Relaxed structures from a DFT study of interstitial H near the interface of amorphous HfO2 on amorphous InGaZn4O7

They can include metastable forms and reference structures, such as a clean host or a free molecule. Learned potentials proposed many of the starting structures, and made any amorphous part.

A periodic cell (Ga22HHf80In22O314Zn88, charge +1), relaxed in HSE06:
527
Lattice="11 11 0 -11 11 0 0 0 26.5684" pbc="T T T"
O -6.614 8.603 0.109
O 4.377 8.594 0.135
O -0.077 7.096 0.548
O -0.057 18.102 0.549
O 2.95 17.472 0.632
O 2.925 6.465 0.659
In 1.47 2.496 0.839
O -4.229 8.957 0.896
O 6.756 8.955 0.924
O -1.291 9.486 0.882
In 1.459 13.515 0.854
O -1.296 20.483 0.879
Zn 0.149 21.774 1.05
Zn -3.67 7.089 1.099
Zn 0.154 10.78 1.057
Zn -3.668 18.092 1.116
O -4.841 5.532 1.303
O -4.845 16.539 1.32
Zn -8.148 8.365 1.4
Zn 2.849 8.36 1.447
Zn -5.101 12.775 1.412
Zn 5.893 12.778 1.43
O 1.267 4.453 1.46
O -9.147 9.957 1.489
O 1.855 9.959 1.499
O -5.85 10.964 1.499
O 5.15 10.966 1.519
O 1.308 15.479 1.473
In -3.02 10.495 1.565
In 7.973 10.493 1.568
Zn 4.409 17.012 1.949
O -0.136 1.569 2.014
Zn 4.412 6.031 1.972
O -0.136 12.579 2.023
Zn -0.837 7.912 2.181
Zn -7.686 11.056 2.16
Zn 3.309 11.064 2.173
Zn -0.831 18.91 2.186
O -3.181 12.416 2.287
O 7.817 12.419 2.277
Zn 5.523 9.14 2.511
Zn -5.466 9.156 2.479
O -8.375 12.861 2.462
O 2.618 12.87 2.477
O -5.591 14.206 2.587
O 5.391 14.226 2.583
O -2.111 4.107 2.681
Zn -4.089 4.361 2.692
O -2.11 15.113 2.688
Zn -4.089 15.361 2.702
Ga -1.7 2.347 2.755
O -2.577 7.226 2.777
O -6.767 7.813 2.837
Ga -1.702 13.352 2.761
O -2.57 18.231 2.787
O 4.217 7.803 2.885
Zn 1.476 5.165 3.197
Zn 1.479 16.174 3.222
O 3.453 5.409 3.605
O -3.959 9.947 3.565
O 7.045 9.944 3.573
O 3.46 16.435 3.62
Zn 0.986 1.841 3.709
O 0.113 6.496 3.659
Zn 0.984 12.851 3.725
In -7.261 14.206 3.721
In 3.735 14.21 3.735
O 0.115 17.499 3.67
O -0.75 9.16 3.923
O -0.734 20.161 3.922
O -7.013 10.572 4.011
O 3.974 10.584 4.026
In -1.954 5.686 4.114
In -1.957 16.691 4.127
O 1.729 3.52 4.424
Zn -2.798 8.643 4.391
Zn 8.21 8.654 4.415
Zn -5.219 11.229 4.392
Zn 5.777 11.199 4.412
O 1.734 14.533 4.444
O -1.039 1.872 4.493
O -1.04 12.878 4.498
Ga 3.659 18.09 4.544
O -3.91 4.876 4.614
Ga 3.606 7.034 4.612
O 2.18 8.35 4.593
O -3.913 15.88 4.621
O 2.198 19.344 4.607
Zn -0.867 10.94 4.709
Zn 10.139 10.936 4.715
Ga 0.398 7.942 4.775
Ga 0.407 18.943 4.782
O -5.986 13.081 5.039
O 5.021 13.074 5.037
O -9.719 11.305 5.095
O 1.269 11.302 5.101
Ga -8.26 10.034 5.177
Ga 2.726 10.026 5.179
Zn -4.639 14.373 5.498
Zn 6.363 14.367 5.486
O -2.719 7.184 5.66
O -5.944 7.404 5.684
O 5.036 7.387 5.713
O -2.723 18.187 5.673
Zn 1.052 4.677 5.894
O -0.953 4.952 5.854
Zn 1.038 15.671 5.93
O -0.963 15.951 5.865
Zn -1.429 3.053 6.088
Zn -4.476 6.15 6.065
O -2.102 10.448 6.112
O 8.9 10.432 6.111
Zn -1.435 14.054 6.096
Zn -4.48 17.155 6.074
O 2.381 6.083 6.233
O 2.335 17.068 6.336
O 6.002 10.832 6.401
O -4.987 10.871 6.386
Ga 1.197 1.349 6.646
O 0.085 7.935 6.582
O 0.07 18.938 6.582
Zn -5.638 9.001 6.744
Ga 1.191 12.332 6.661
O -3.232 13.437 6.747
O 7.77 13.423 6.735
Zn 5.317 8.953 6.833
Zn -6.323 12.331 6.777
Zn 4.677 12.302 6.765
O 0.468 2.99 6.922
O -7.683 9.53 6.888
O 3.27 9.497 6.899
Ga -3.316 11.531 6.946
Ga 7.675 11.508 6.942
O 0.458 13.971 6.937
O -5.629 15.52 6.898
O 5.373 15.532 6.892
In -1.53 6.558 7.306
Zn -0.835 9.57 7.33
In -1.54 17.561 7.323
O -8.141 12.149 7.412
O 2.863 12.124 7.408
Zn -0.831 20.574 7.353
Zn 3.724 5.333 7.466
Zn 2.016 7.675 7.545
Zn 3.711 16.301 7.478
Zn 1.959 18.63 7.579
O 0.145 0.281 7.718
O 0.14 11.265 7.732
O -3.345 5.524 7.992
O -3.361 16.546 8.012
O -4.658 8.35 8.35
O 6.289 8.341 8.431
In -4.406 14.693 8.435
In 6.608 14.66 8.406
Ga -8.322 10.468 8.472
Ga 2.671 10.454 8.495
O 5.264 13.031 8.49
O -5.755 13.058 8.514
Zn 0.651 3.903 8.708
O -0.313 5.589 8.734
O -1.642 8.4 8.719
O 7.712 11.264 8.748
Zn 0.643 14.887 8.722
O -0.309 16.579 8.733
O -1.616 19.403 8.746
O 3.509 6.89 8.776
O -3.302 11.279 8.754
O 2.608 4.169 8.925
O 1.489 9.072 8.893
O 2.613 15.147 8.908
O 3.506 17.899 8.871
O 1.493 20.083 8.858
Zn -7.674 13.378 9.212
Zn 3.338 13.357 9.187
Ga 0.278 0.932 9.441
Zn -6.362 8.369 9.446
Ga 0.261 11.922 9.456
In -4.242 6.463 9.597
O -6.786 10.269 9.6
O 4.204 10.253 9.63
Zn 5.76 11.534 9.6
Zn -5.241 11.561 9.601
In -4.249 17.511 9.624
Zn 4.573 8.317 9.675
O -0.29 2.6 9.809
In -3.321 9.364 9.795
In 7.707 9.358 9.824
O -8.927 11.782 9.838
O 2.062 11.794 9.828
O -0.297 13.591 9.833
O 5.371 15.91 10.029
O -5.63 15.955 10.072
In -0.133 8.926 10.214
In -0.076 19.941 10.258
In 3.316 5.569 10.429
O -0.879 10.874 10.384
O 10.151 10.893 10.389
Zn -2.73 12.37 10.448
Zn 8.295 12.365 10.421
O -3.63 14.14 10.415
O 7.402 14.136 10.393
In 3.322 16.502 10.434
Ga -0.718 5.927 10.464
Ga -0.7 16.938 10.465
O -4.928 7.989 10.839
O -2.562 6.117 10.885
O 6.221 8.07 10.943
O -2.543 17.132 10.876
O 4.102 13.106 11.012
O 0.557 18.143 11.045
O 0.47 7.173 11.09
O -4.093 11.009 11.092
O 6.94 11.019 11.085
O -6.936 13.14 11.059
Zn 5.601 14.351 11.328
Zn -5.432 14.389 11.366
O -2.089 8.878 11.474
In -7.634 11.011 11.535
In 3.357 11.039 11.528
O -2.002 19.886 11.492
Zn -2.551 4.272 11.64
O 3.733 7.352 11.595
Zn -2.554 15.287 11.624
O -0.531 4.572 11.718
O -0.547 15.582 11.723
Zn -0.215 2.637 11.762
Zn -0.208 13.653 11.786
O -9.353 9.843 11.972
O 1.618 9.951 12.004
Zn 2.015 8.076 12.105
O 2.34 15.601 12.096
O 3.734 17.907 12.096
Zn 2.06 18.978 12.14
O 2.424 4.738 12.151
Zn -1.543 10.613 12.239
Zn 9.484 10.634 12.245
O -1.883 12.604 12.301
O 9.118 12.613 12.3
Zn -8.253 13.73 12.392
Zn 2.8 13.715 12.412
Zn -2.674 7.384 12.543
Ga -5.796 7.967 12.539
Zn -2.711 18.415 12.521
Ga 5.167 8.042 12.597
O -6.253 9.743 12.571
O 4.748 9.866 12.669
Zn -4.597 10.801 12.945
Zn 6.467 10.802 12.931
O 1.047 1.865 12.97
O 1.064 12.962 13.031
Zn 0.582 5.502 13.076
O 5.139 15.005 13.14
Zn 0.552 16.473 13.103
O -5.838 15.015 13.205
O -4.452 7.034 13.424
O 6.533 7.037 13.408
O 3.676 12.107 13.434
O -7.22 11.94 13.459
Zn 3.569 16.245 13.501
O -2.805 4.114 13.566
O -2.792 15.111 13.552
O 1.464 7.175 13.723
Zn -9.918 10.873 13.699
Zn 1.077 10.897 13.726
Zn 3.492 4.992 13.806
O -4.42 12.624 13.809
O 6.6 12.621 13.771
O 1.398 18.159 13.764
O -1.414 6.674 13.878
O -0.771 9.989 13.884
Ga -2.695 13.283 13.866
Ga 8.322 13.289 13.868
Zn -4.478 16.11 13.946
O -1.453 17.679 13.879
O -0.771 20.992 13.902
Zn -4.507 5.063 14.008
Zn -0.224 8.138 14.322
O -3.777 9.609 14.28
O 7.205 9.588 14.277
Zn -0.258 19.129 14.346
O 2.942 3.155 14.415
O -0.051 4.293 14.633
O 4.515 8.141 14.621
Zn -6.876 10.295 14.609
Zn 4.09 10.303 14.597
Hf 4.868 13.236 14.636
Hf -6.167 13.244 14.682
O -0.042 15.308 14.676
O -6.442 8.282 14.762
O 3.014 14.293 14.751
O -8.776 9.763 14.939
O 2.24 9.755 14.926
Hf 1.105 2.681 14.998
Hf 1.125 13.695 15.027
O -1.643 12.567 15.195
O 9.335 12.565 15.213
Hf -1.727 16.273 15.341
O 3.219 16.842 15.323
Hf -1.699 5.279 15.363
Hf 2.589 7.725 15.406
Hf -2.209 10.342 15.395
Hf 8.757 10.336 15.388
Hf 2.611 18.775 15.376
O 3.053 5.753 15.518
Hf 6.516 7.846 15.51
Hf -4.431 7.876 15.496
O -3.701 5.921 15.605
O -10.036 11.844 15.602
O 0.998 11.852 15.602
O -3.74 16.902 15.604
O 5.266 14.792 15.945
O -6.205 11.729 16.03
O 4.79 11.697 15.975
O 0.656 7.919 16.129
O -2.488 8.364 16.116
O -5.944 14.781 16.06
O -2.53 19.355 16.115
O -2.818 14.778 16.227
O 0.676 18.919 16.177
O -2.786 3.799 16.267
O 7.54 11.48 16.538
O -0.7 9.997 16.63
O -3.413 11.483 16.562
O -0.74 20.978 16.632
O 1.804 3.296 16.814
Hf 3.403 15.453 16.753
Hf -9.699 10.268 16.881
Hf 1.348 10.283 16.892
O 1.737 14.314 16.911
O -5.556 6.629 17.006
O 5.39 6.583 17.007
O 5.847 9.119 16.959
O -5.047 9.181 16.995
O -1.201 17.028 17.122
Hf 3.352 4.617 17.199
O -1.172 6.032 17.15
O -8.089 8.67 17.232
O 2.92 8.751 17.185
Hf -2.248 13.105 17.226
Hf 8.713 13.094 17.252
Hf -4.409 4.753 17.385
Hf -4.423 15.71 17.362
Hf -0.86 8.037 17.483
Hf -0.915 19.023 17.469
Hf 5.847 11.074 17.657
Hf -5.113 11.18 17.682
H 1.945 17.558 17.826
O -0.764 3.5 18.084
Hf -6.364 8.083 18.109
O -9.067 11.682 18.087
O 1.936 11.716 18.104
O -0.786 14.511 18.092
O 2.678 17.001 18.117
Hf 4.485 7.92 18.187
O -0.857 1.018 18.288
O -0.879 12.019 18.326
O -3.794 13.815 18.298
O 7.204 13.892 18.338
O 2.991 6.234 18.376
O 4.718 15.265 18.352
Hf 0.891 2.29 18.518
O -6.118 15.263 18.528
O 0.387 9.362 18.638
Hf 0.859 13.289 18.588
O 0.352 20.337 18.642
O -3.339 16.781 18.731
O -3.328 5.823 18.764
O -2.222 8.657 18.933
O -6.248 9.97 18.925
O -2.253 19.653 18.923
O 4.744 9.876 18.956
O -3.532 11.268 19.048
O 7.484 11.306 18.994
O 2.314 3.804 19.196
Hf -1.447 5.104 19.202
O -5.907 12.518 19.242
O 5.055 12.485 19.174
Hf -1.482 16.103 19.205
O 0.284 6.836 19.338
O 0.264 17.768 19.305
O 2.187 14.692 19.444
Hf -1.674 10.605 19.6
Hf 9.342 10.601 19.575
O -5.375 7.455 19.801
O 5.624 7.429 19.851
Hf 4.138 14.222 20.028
Hf 1.828 5.671 20.113
Hf -6.829 14.235 20.122
Hf 1.726 16.545 20.212
Hf -3.338 7.676 20.299
Hf 7.644 7.706 20.325
Hf -3.827 12.979 20.325
Hf 7.18 12.989 20.328
O -2.365 3.627 20.385
Hf 1.053 8.763 20.399
O -2.386 14.598 20.371
Hf 1.075 19.733 20.378
O 0.62 1.978 20.514
Hf 4.327 10.968 20.542
O -8.608 10.273 20.575
O 2.373 10.303 20.58
Hf -6.657 10.972 20.569
O 0.534 12.951 20.577
O 2.715 18.484 20.564
O -0.064 4.654 20.735
O 2.717 7.555 20.683
O 8.967 12.115 20.837
O -0.136 15.658 20.799
O -2.02 6.388 20.933
O -2.074 12.09 20.892
O -2.065 17.39 20.953
O -0.138 21.31 21.046
O -0.156 10.317 21.063
O -5.121 14.405 21.137
O 5.853 14.42 21.066
O 3.539 4.968 21.219
O -7.695 12.649 21.177
O 3.309 12.658 21.163
O 3.559 15.999 21.19
O -2.685 9.493 21.296
O 8.335 9.509 21.278
O 6.128 11.51 21.411
O -4.872 11.511 21.457
Hf -0.996 2.723 21.563
Hf -6.348 7.331 21.632
Hf -1.069 13.711 21.629
Hf 4.671 7.383 21.69
O -6.293 9.405 21.847
Hf -9.443 11.684 21.84
O 4.679 9.445 21.892
Hf 1.559 11.711 21.854
O -4.315 7.937 22.147
O -0.068 7.964 22.079
O -0.051 18.943 22.055
O 6.684 8.001 22.18
O 1.375 5.913 22.331
O 1.376 16.892 22.338
Hf -0.802 5.877 22.477
Hf -0.844 16.888 22.52
O -5.305 5.853 22.63
O 5.745 5.885 22.643
O 7.799 13.499 22.639
Hf -4.421 9.997 22.703
Hf 6.542 10.054 22.733
O -3.152 13.542 22.685
Hf -1.136 20.834 22.845
O -0.179 1.132 22.936
Hf -1.13 9.849 22.869
Hf 6.515 15.047 22.947
O 1.696 3.227 22.96
O -9.401 9.693 23.003
O 1.596 9.709 23.012
O -0.178 12.125 22.984
O 1.732 14.24 22.98
Hf -4.484 15.066 22.996
O -0.737 3.921 23.193
Hf 2.912 4.651 23.163
O -0.719 14.929 23.241
Hf 2.966 15.654 23.151
O 3.542 18.278 23.336
O -2.758 5.474 23.415
O 3.55 7.259 23.376
Hf 1.519 7.692 23.466
O -2.751 16.469 23.463
Hf 1.515 18.679 23.468
O -2.745 10.865 23.559
O 8.263 10.856 23.557
O 4.616 14.449 23.629
O -6.406 14.476 23.638
O -2.193 8.259 23.791
O -8.65 11.963 23.77
O 2.352 11.975 23.788
O -2.155 19.218 23.767
Hf -3.913 7.055 24.089
Hf -3.916 18.076 24.104
O -5.291 11.585 24.244
O 5.713 11.565 24.217
Hf 0.51 2.446 24.49
O -0.065 6.709 24.478
O -4.97 8.873 24.483
O 6.042 8.881 24.511
Hf 0.529 13.456 24.504
O -0.056 17.696 24.49
Hf 7.731 12.484 24.646
Hf -3.262 12.484 24.656
O -0.241 20.651 24.737
O -0.24 9.652 24.752
O 2.45 16.671 24.849
Zn -1.887 4.119 24.891
O 2.429 5.666 24.868
Hf -6.956 12.864 24.853
Hf 4.043 12.862 24.86
O 7.167 14.559 24.944
Zn -1.879 15.101 24.934
Hf -9.178 10.415 24.992
Hf 1.821 10.418 25.003
O -3.843 14.554 24.982
O -1.483 2.075 25.092
O -1.478 13.08 25.122
O -5.424 6.096 25.237
O 5.575 6.102 25.252
O 2.133 8.4 25.278
O 2.13 19.396 25.275
Hf -7.099 7.157 25.448
Hf 3.882 7.141 25.482
O 2.37 2.89 25.576
Hf -1.175 8.079 25.647
O 2.395 13.892 25.601
O -0.04 4.09 25.726
Hf -1.163 19.084 25.652
O -7.357 11.007 25.751
O 3.653 11.004 25.753
O -0.016 15.081 25.77
O -2.83 6.971 25.899
O -2.831 18.007 25.913
O 0.801 0.865 26.039
Hf -5.454 10.173 26.051
Hf 5.541 10.161 26.078
O 0.812 11.873 26.054
Zn 5.9 15.382 26.25
O -3.731 11.374 26.314
O 7.27 11.361 26.302
Zn -5.119 15.387 26.272
Hf 1.061 5.623 26.404
O -5.924 13.591 26.377
O 5.117 13.575 26.364
Hf 1.089 16.631 26.403
